Relaxed structures: I4/mmm Ba3In2O6(001) on F-43m CdTe(100)

5 cells of Ba3In2O6(001) on 4 of CdTe(100), with [120] along [01-1]; the film is strained by −1.5% and −1.5% in the plane and +1.3% along its normal. The learned potential PET-MAD placed the film on the substrate, for up to three pairs of terminations. DFT then relaxed up to 6 Å on each side of the interface, with the rest of the substrate held and the rest of the film rigid, and the same atoms of each slab alone.

The interface (45 Ba, 28 Cd, 30 In, 90 O and 28 Te atoms), relaxed in r2SCAN+rVV10:
221
Lattice="0 9.2304 0 -9.2304 0 0 0 0 67.2" pbc="T T F"
Cd -6.926 2.304 7.01
Te -4.296 2.308 7.042
Te -0.323 2.311 7.046
Te -8.912 6.923 7.042
Te -4.938 6.926 7.046
Cd -2.311 6.919 7.01
Cd -4.615 0.003 8.726
Cd 0 0.001 8.722
Cd -4.615 4.616 8.722
Cd 0 4.618 8.726
Te -6.925 0.015 10.373
Te -6.922 4.602 10.372
Te -2.309 4.63 10.373
Te -2.307 9.217 10.372
Cd -6.923 2.308 11.998
Cd -2.308 2.308 11.998
Cd -6.923 6.923 11.998
Cd -2.308 6.923 11.998
Te -4.615 2.308 13.629
Te 0 2.308 13.629
Te -4.615 6.923 13.629
Te 0 6.923 13.629
Cd -4.615 0 15.261
Cd 0 0 15.261
Cd -4.615 4.615 15.261
Cd 0 4.615 15.261
Te -6.923 0 16.893
Te -2.308 0 16.893
Te -6.923 4.615 16.893
Te -2.308 4.615 16.893
Cd -6.923 2.308 18.524
Cd -2.308 2.308 18.524
Cd -6.923 6.923 18.524
Cd -2.308 6.923 18.524
Te -4.615 2.308 20.156
Te 0 2.308 20.156
Te -4.615 6.923 20.156
Te 0 6.923 20.156
Cd -4.615 0 21.788
Cd 0 0 21.788
Cd -4.615 4.615 21.788
Cd 0 4.615 21.788
Te -2.314 0.034 23.359
Te -2.299 4.545 23.359
Te -6.916 0.045 23.452
Te -6.924 4.572 23.461
Cd -2.347 6.899 24.85
Cd -6.935 6.931 25.036
Cd -2.268 2.29 25.056
Cd -6.867 2.302 25.208
Te -4.562 6.501 26.58
Te -0.108 7.343 26.552
Te -4.468 2.266 26.834
Te -0.048 2.303 26.82
Cd -0.819 4.877 27.505
Cd -3.649 8.918 27.506
O -1.413 4.889 29.613
O -3.038 8.864 29.607
O -6.881 6.783 29.836
O -8.514 1.13 29.894
O -5.149 3.308 29.913
Ba -2.218 2.243 29.996
Ba -4.206 5.846 30.023
Ba -0.25 7.839 30.02
Ba -6.018 0.443 30.075
Ba -7.656 4.018 30.058
In -1.31 5.003 31.729
In -3.138 8.7 31.721
In -8.684 1.286 31.925
In -4.993 3.17 31.945
In -6.849 6.834 31.884
O -2.23 6.851 32.04
O -0.397 3.149 32.113
O -4.97 7.791 32.126
O -4.054 1.307 32.17
O -8.722 5.895 32.212
O -1.318 0.371 32.265
O -6.841 2.225 32.348
O -3.125 4.093 32.267
O -5.918 5.022 32.41
O -7.754 8.664 32.391
Ba -5.892 0.371 34.078
Ba -2.221 2.23 34.054
Ba -7.789 4.081 34.081
Ba -4.046 5.95 34.056
Ba -0.401 7.746 34.059
O -1.301 0.383 35.883
O -4.069 1.306 35.881
O -6.839 2.229 35.883
O -0.377 3.152 35.881
O -3.147 4.075 35.883
O -5.915 4.999 35.881
O -8.685 5.921 35.883
O -2.223 6.845 35.881
O -4.993 7.767 35.883
O -7.761 8.691 35.881
In -8.685 1.306 36.297
In -4.993 3.152 36.297
In -1.301 4.998 36.297
In -6.839 6.844 36.297
In -3.147 8.69 36.297
Ba -5.916 0.383 38.06
Ba -2.224 2.229 38.06
Ba -7.762 4.075 38.06
Ba -4.07 5.921 38.06
Ba -0.377 7.768 38.06
O -8.687 1.305 38.391
O -4.994 3.151 38.391
O -1.302 4.997 38.391
O -6.84 6.844 38.391
O -3.148 8.69 38.391
O -5.916 0.381 40.633
O -2.224 2.227 40.633
O -7.762 4.073 40.633
O -4.07 5.919 40.633
O -0.378 7.765 40.633
Ba -8.684 1.306 40.964
Ba -4.992 3.152 40.964
Ba -1.3 4.998 40.964
Ba -6.838 6.844 40.964
Ba -3.146 8.69 40.964
In -5.916 0.382 42.726
In -2.224 2.228 42.726
In -7.762 4.074 42.726
In -4.07 5.921 42.726
In -0.378 7.767 42.726
O -1.3 0.382 43.141
O -4.071 1.307 43.141
O -6.838 2.228 43.141
O -0.378 3.153 43.141
O -3.146 4.075 43.141
O -5.917 4.999 43.141
O -8.684 5.921 43.141
O -2.224 6.845 43.141
O -4.992 7.767 43.141
O -7.763 8.691 43.141
Ba -8.685 1.306 44.966
Ba -4.993 3.152 44.966
Ba -1.301 4.998 44.966
Ba -6.839 6.845 44.966
Ba -3.147 8.691 44.966
O -1.3 0.383 46.792
O -4.07 1.306 46.794
O -6.838 2.229 46.792
O -0.378 3.152 46.794
O -3.146 4.076 46.792
O -5.916 4.998 46.794
O -8.684 5.922 46.792
O -2.224 6.844 46.794
O -4.992 7.768 46.792
O -7.762 8.69 46.794
In -5.916 0.383 47.208
In -2.224 2.229 47.208
In -7.762 4.075 47.208
In -4.07 5.921 47.208
In -0.378 7.767 47.208
Ba -8.685 1.306 48.97
Ba -4.993 3.152 48.97
Ba -1.301 4.998 48.97
Ba -6.839 6.845 48.97
Ba -3.147 8.691 48.97
O -5.918 0.382 49.301
O -2.225 2.228 49.301
O -7.764 4.075 49.301
O -4.071 5.921 49.301
O -0.379 7.767 49.301
O -8.685 1.304 51.544
O -4.993 3.15 51.544
O -1.301 4.996 51.544
O -6.839 6.842 51.544
O -3.147 8.688 51.544
Ba -5.915 0.383 51.874
Ba -2.223 2.229 51.874
Ba -7.761 4.075 51.874
Ba -4.069 5.921 51.874
Ba -0.377 7.767 51.874
In -8.685 1.305 53.637
In -4.993 3.151 53.637
In -1.301 4.997 53.637
In -6.839 6.843 53.637
In -3.147 8.69 53.637
O -1.301 0.384 54.051
O -4.069 1.305 54.051
O -6.84 2.23 54.051
O -0.377 3.151 54.051
O -3.147 4.076 54.051
O -5.915 4.998 54.051
O -8.686 5.922 54.051
O -2.223 6.844 54.051
O -4.994 7.768 54.051
O -7.761 8.69 54.051
Ba -5.917 0.382 55.881
Ba -2.225 2.228 55.881
Ba -7.763 4.074 55.881
Ba -4.071 5.921 55.881
Ba -0.379 7.767 55.881
O -1.299 0.382 57.706
O -4.072 1.305 57.709
O -6.838 2.228 57.706
O -0.38 3.151 57.709
O -3.145 4.075 57.706
O -5.918 4.997 57.709
O -8.684 5.921 57.706
O -2.226 6.843 57.709
O -4.991 7.767 57.706
O -7.764 8.689 57.709
In -8.684 1.307 58.128
In -4.991 3.153 58.128
In -1.299 4.999 58.128
In -6.838 6.845 58.128
In -3.145 8.691 58.128
Ba -5.912 0.381 59.888
Ba -2.22 2.227 59.888
Ba -7.758 4.073 59.888
Ba -4.066 5.919 59.888
Ba -0.374 7.765 59.888
O -8.687 1.308 60.197
O -4.994 3.155 60.197
O -1.302 5.001 60.197
O -6.84 6.847 60.197
O -3.148 8.693 60.197

The strained slab of I4/mmm Ba3In2O6(001) alone (45 Ba, 30 In and 90 O atoms), relaxed in r2SCAN+rVV10:
165
Lattice="0 9.2304 0 -9.2304 0 0 0 0 44.8" pbc="T T F"
O -8.678 1.301 7.17
O -4.986 3.147 7.17
O -1.294 4.993 7.17
O -6.832 6.839 7.17
O -3.14 8.685 7.17
Ba -5.907 0.379 7.478
Ba -2.215 2.225 7.478
Ba -7.753 4.071 7.478
Ba -4.061 5.917 7.478
Ba -0.369 7.764 7.478
In -8.677 1.303 9.239
In -4.985 3.149 9.239
In -1.293 4.995 9.239
In -6.831 6.841 9.239
In -3.139 8.687 9.239
O -1.293 0.378 9.658
O -4.063 1.301 9.66
O -6.831 2.224 9.658
O -0.371 3.147 9.66
O -3.139 4.07 9.658
O -5.909 4.993 9.66
O -8.677 5.916 9.658
O -2.217 6.839 9.66
O -4.985 7.762 9.658
O -7.756 8.685 9.66
Ba -5.91 0.379 11.486
Ba -2.217 2.225 11.486
Ba -7.756 4.071 11.486
Ba -4.064 5.917 11.486
Ba -0.371 7.763 11.486
O -1.295 0.379 13.316
O -4.063 1.302 13.314
O -6.833 2.224 13.316
O -0.371 3.148 13.314
O -3.141 4.071 13.316
O -5.909 4.994 13.314
O -8.679 5.917 13.316
O -2.217 6.84 13.314
O -4.987 7.763 13.316
O -7.755 8.687 13.314
In -8.679 1.301 13.73
In -4.987 3.147 13.73
In -1.295 4.994 13.73
In -6.833 6.84 13.73
In -3.141 8.686 13.73
Ba -5.91 0.379 15.493
Ba -2.217 2.225 15.493
Ba -7.756 4.071 15.493
Ba -4.064 5.917 15.493
Ba -0.371 7.763 15.493
O -8.681 1.301 15.824
O -4.988 3.147 15.824
O -1.296 4.993 15.824
O -6.834 6.839 15.824
O -3.142 8.685 15.824
O -5.91 0.377 18.066
O -2.218 2.223 18.066
O -7.756 4.069 18.066
O -4.064 5.915 18.066
O -0.372 7.761 18.066
Ba -8.678 1.302 18.397
Ba -4.986 3.148 18.397
Ba -1.294 4.994 18.397
Ba -6.832 6.84 18.397
Ba -3.14 8.686 18.397
In -5.91 0.378 20.159
In -2.218 2.224 20.159
In -7.756 4.07 20.159
In -4.064 5.916 20.159
In -0.372 7.762 20.159
O -1.294 0.378 20.574
O -4.064 1.302 20.574
O -6.832 2.224 20.574
O -0.372 3.149 20.574
O -3.14 4.07 20.574
O -5.91 4.995 20.574
O -8.678 5.916 20.574
O -2.218 6.841 20.574
O -4.986 7.762 20.574
O -7.757 8.687 20.574
Ba -8.679 1.302 22.399
Ba -4.987 3.148 22.399
Ba -1.295 4.994 22.399
Ba -6.833 6.84 22.399
Ba -3.141 8.686 22.399
O -1.294 0.379 24.225
O -4.064 1.302 24.227
O -6.832 2.225 24.225
O -0.372 3.148 24.227
O -3.14 4.071 24.225
O -5.91 4.994 24.227
O -8.678 5.917 24.225
O -2.218 6.84 24.227
O -4.986 7.763 24.225
O -7.756 8.686 24.227
In -5.91 0.378 24.641
In -2.218 2.224 24.641
In -7.756 4.071 24.641
In -4.064 5.917 24.641
In -0.372 7.763 24.641
Ba -8.679 1.302 26.403
Ba -4.987 3.148 26.403
Ba -1.294 4.994 26.403
Ba -6.833 6.84 26.403
Ba -3.14 8.686 26.403
O -5.911 0.378 26.734
O -2.219 2.224 26.734
O -7.757 4.07 26.734
O -4.065 5.916 26.734
O -0.373 7.762 26.734
O -8.679 1.3 28.977
O -4.987 3.146 28.977
O -1.295 4.992 28.977
O -6.833 6.838 28.977
O -3.141 8.684 28.977
Ba -5.909 0.379 29.307
Ba -2.217 2.225 29.307
Ba -7.755 4.071 29.307
Ba -4.063 5.917 29.307
Ba -0.371 7.763 29.307
In -8.679 1.301 31.07
In -4.987 3.147 31.07
In -1.295 4.993 31.07
In -6.833 6.839 31.07
In -3.141 8.685 31.07
O -1.295 0.379 31.484
O -4.063 1.301 31.484
O -6.834 2.225 31.484
O -0.371 3.147 31.484
O -3.141 4.072 31.484
O -5.909 4.993 31.484
O -8.68 5.918 31.484
O -2.217 6.839 31.484
O -4.988 7.764 31.484
O -7.755 8.685 31.484
Ba -5.911 0.378 33.314
Ba -2.219 2.224 33.314
Ba -7.757 4.07 33.314
Ba -4.065 5.916 33.314
Ba -0.373 7.762 33.314
O -1.293 0.378 35.139
O -4.066 1.301 35.142
O -6.831 2.224 35.139
O -0.374 3.147 35.142
O -3.139 4.07 35.139
O -5.912 4.993 35.142
O -8.678 5.916 35.139
O -2.22 6.839 35.142
O -4.985 7.763 35.139
O -7.758 8.685 35.142
In -8.678 1.303 35.561
In -4.985 3.149 35.561
In -1.293 4.995 35.561
In -6.831 6.841 35.561
In -3.139 8.687 35.561
Ba -5.906 0.377 37.321
Ba -2.214 2.223 37.321
Ba -7.752 4.069 37.321
Ba -4.06 5.915 37.321
Ba -0.368 7.761 37.321
O -8.681 1.304 37.63
O -4.988 3.15 37.63
O -1.296 4.996 37.63
O -6.834 6.843 37.63
O -3.142 8.689 37.63

The interface (45 Ba, 28 Cd, 30 In, 90 O and 28 Te atoms), relaxed in r2SCAN+rVV10:
221
Lattice="0 9.2304 0 -9.2304 0 0 0 0 71.68" pbc="T T F"
Te -0.024 2.299 7.619
Te -4.64 6.915 7.619
Cd -9.229 0.595 9.69
Cd -9.217 4.02 9.68
Cd -4.614 5.21 9.69
Cd -4.602 8.635 9.68
Te -6.919 0.006 11.204
Te -2.306 0.007 11.215
Te -6.921 4.622 11.215
Te -2.304 4.622 11.204
Cd -6.899 2.311 12.859
Cd -2.329 2.32 12.861
Cd -6.945 6.935 12.861
Cd -2.283 6.926 12.859
Te -4.615 2.308 14.482
Te 0 2.308 14.482
Te -4.615 6.923 14.482
Te 0 6.923 14.482
Cd -4.615 0 16.113
Cd 0 0 16.113
Cd -4.615 4.615 16.113
Cd 0 4.615 16.113
Te -6.923 0 17.745
Te -2.308 0 17.745
Te -6.923 4.615 17.745
Te -2.308 4.615 17.745
Cd -6.923 2.308 19.377
Cd -2.308 2.308 19.377
Cd -6.923 6.923 19.377
Cd -2.308 6.923 19.377
Te -4.615 2.308 21.008
Te 0 2.308 21.008
Te -4.615 6.923 21.008
Te 0 6.923 21.008
Cd -4.615 0 22.64
Cd 0 0 22.64
Cd -4.615 4.615 22.64
Cd 0 4.615 22.64
Te -6.923 0 24.272
Te -2.308 0 24.272
Te -6.923 4.615 24.272
Te -2.308 4.615 24.272
Cd -6.896 2.337 25.925
Cd -2.336 2.28 25.924
Cd -6.88 6.901 25.877
Cd -2.351 6.946 25.879
Te -0.002 6.869 27.419
Te -4.619 6.959 27.531
Te -0.004 2.309 27.59
Te -4.617 2.318 27.657
Cd -8.604 9.149 28.933
Cd -0.767 4.635 29.013
Cd -3.823 4.677 29.039
Cd -5.467 9.223 29.075
Te -7.144 8.516 31.144
Te -2.249 5.429 31.187
O -3.842 0.599 33.61
O -0.252 2.325 33.614
O -5.927 4.179 33.626
O -2.191 6.278 33.59
O -7.768 7.722 33.593
Ba -8.564 5.089 33.846
Ba -1.206 8.876 33.805
Ba -6.743 1.533 33.9
Ba -3.053 3.204 33.898
Ba -4.902 6.98 33.884
In -3.96 0.519 35.668
In -0.282 2.359 35.672
In -5.83 4.218 35.688
In -2.13 6.087 35.66
In -7.692 7.888 35.657
O -5.828 8.819 35.947
O -1.221 4.225 35.975
O -3.976 5.147 36.024
O -8.576 0.51 36.064
O -2.125 1.46 36.132
O -4.902 2.365 36.095
O -7.678 3.289 36.127
O -6.744 6.065 36.111
O -0.294 6.976 36.121
O -3.073 7.907 36.133
Ba -6.748 1.434 37.894
Ba -3.054 3.301 37.894
Ba -8.604 5.136 37.898
Ba -4.908 6.988 37.897
Ba -1.208 8.832 37.901
O -8.596 0.524 39.716
O -2.136 1.446 39.718
O -4.904 2.37 39.716
O -7.674 3.292 39.718
O -1.212 4.216 39.716
O -3.982 5.138 39.718
O -6.75 6.062 39.716
O -0.29 6.984 39.718
O -3.058 7.908 39.716
O -5.828 8.831 39.718
In -3.982 0.523 40.132
In -0.29 2.369 40.132
In -5.828 4.215 40.132
In -2.136 6.061 40.132
In -7.674 7.907 40.132
Ba -6.75 1.447 41.894
Ba -3.058 3.293 41.894
Ba -8.596 5.139 41.894
Ba -4.904 6.985 41.894
Ba -1.212 8.831 41.894
O -3.983 0.523 42.225
O -0.291 2.369 42.225
O -5.829 4.215 42.225
O -2.137 6.061 42.225
O -7.675 7.907 42.225
O -6.751 1.444 44.468
O -3.059 3.291 44.468
O -8.597 5.137 44.468
O -4.905 6.983 44.468
O -1.213 8.829 44.468
Ba -3.981 0.523 44.798
Ba -0.288 2.369 44.798
Ba -5.827 4.215 44.798
Ba -2.135 6.061 44.798
Ba -7.673 7.908 44.798
In -6.751 1.446 46.56
In -3.059 3.292 46.56
In -8.597 5.138 46.56
In -4.905 6.984 46.56
In -1.213 8.83 46.56
O -8.597 0.524 46.975
O -2.135 1.446 46.975
O -4.905 2.37 46.975
O -7.673 3.292 46.975
O -1.213 4.216 46.975
O -3.981 5.138 46.975
O -6.751 6.062 46.975
O -0.289 6.984 46.975
O -3.059 7.908 46.975
O -5.827 8.83 46.975
Ba -3.982 0.524 48.801
Ba -0.289 2.37 48.801
Ba -5.828 4.216 48.801
Ba -2.136 6.062 48.801
Ba -7.674 7.908 48.801
O -8.597 0.523 50.628
O -2.135 1.447 50.626
O -4.905 2.369 50.628
O -7.673 3.293 50.626
O -1.213 4.215 50.628
O -3.981 5.139 50.626
O -6.751 6.061 50.628
O -0.289 6.985 50.626
O -3.059 7.908 50.628
O -5.827 8.831 50.626
In -6.751 1.446 51.042
In -3.059 3.292 51.042
In -8.597 5.138 51.042
In -4.905 6.984 51.042
In -1.213 8.83 51.042
Ba -3.981 0.523 52.804
Ba -0.289 2.37 52.804
Ba -5.827 4.216 52.804
Ba -2.135 6.062 52.804
Ba -7.673 7.908 52.804
O -6.752 1.446 53.136
O -3.06 3.292 53.136
O -8.598 5.138 53.136
O -4.906 6.984 53.136
O -1.214 8.83 53.136
O -3.982 0.521 55.378
O -0.29 2.368 55.378
O -5.828 4.214 55.378
O -2.136 6.06 55.378
O -7.674 7.906 55.378
Ba -6.75 1.446 55.709
Ba -3.058 3.292 55.709
Ba -8.596 5.138 55.709
Ba -4.904 6.984 55.709
Ba -1.212 8.831 55.709
In -3.982 0.522 57.471
In -0.289 2.369 57.471
In -5.828 4.215 57.471
In -2.136 6.061 57.471
In -7.674 7.907 57.471
O -8.596 0.523 57.886
O -2.136 1.447 57.886
O -4.904 2.369 57.886
O -7.674 3.293 57.886
O -1.212 4.215 57.886
O -3.982 5.139 57.886
O -6.75 6.061 57.886
O -0.29 6.985 57.886
O -3.058 7.907 57.886
O -5.828 8.831 57.886
Ba -6.752 1.446 59.715
Ba -3.059 3.292 59.715
Ba -8.598 5.138 59.715
Ba -4.905 6.984 59.715
Ba -1.213 8.83 59.715
O -8.599 0.522 61.543
O -2.134 1.446 61.541
O -4.907 2.368 61.543
O -7.672 3.292 61.541
O -1.214 4.214 61.543
O -3.98 5.138 61.541
O -6.753 6.061 61.543
O -0.288 6.984 61.541
O -3.061 7.907 61.543
O -5.826 8.83 61.541
In -3.98 0.524 61.962
In -0.288 2.37 61.962
In -5.826 4.216 61.962
In -2.134 6.062 61.962
In -7.672 7.909 61.962
Ba -6.747 1.444 63.722
Ba -3.054 3.291 63.722
Ba -8.593 5.137 63.722
Ba -4.901 6.983 63.722
Ba -1.208 8.829 63.722
O -3.983 0.526 64.032
O -0.291 2.372 64.032
O -5.829 4.218 64.032
O -2.137 6.064 64.032
O -7.675 7.91 64.032
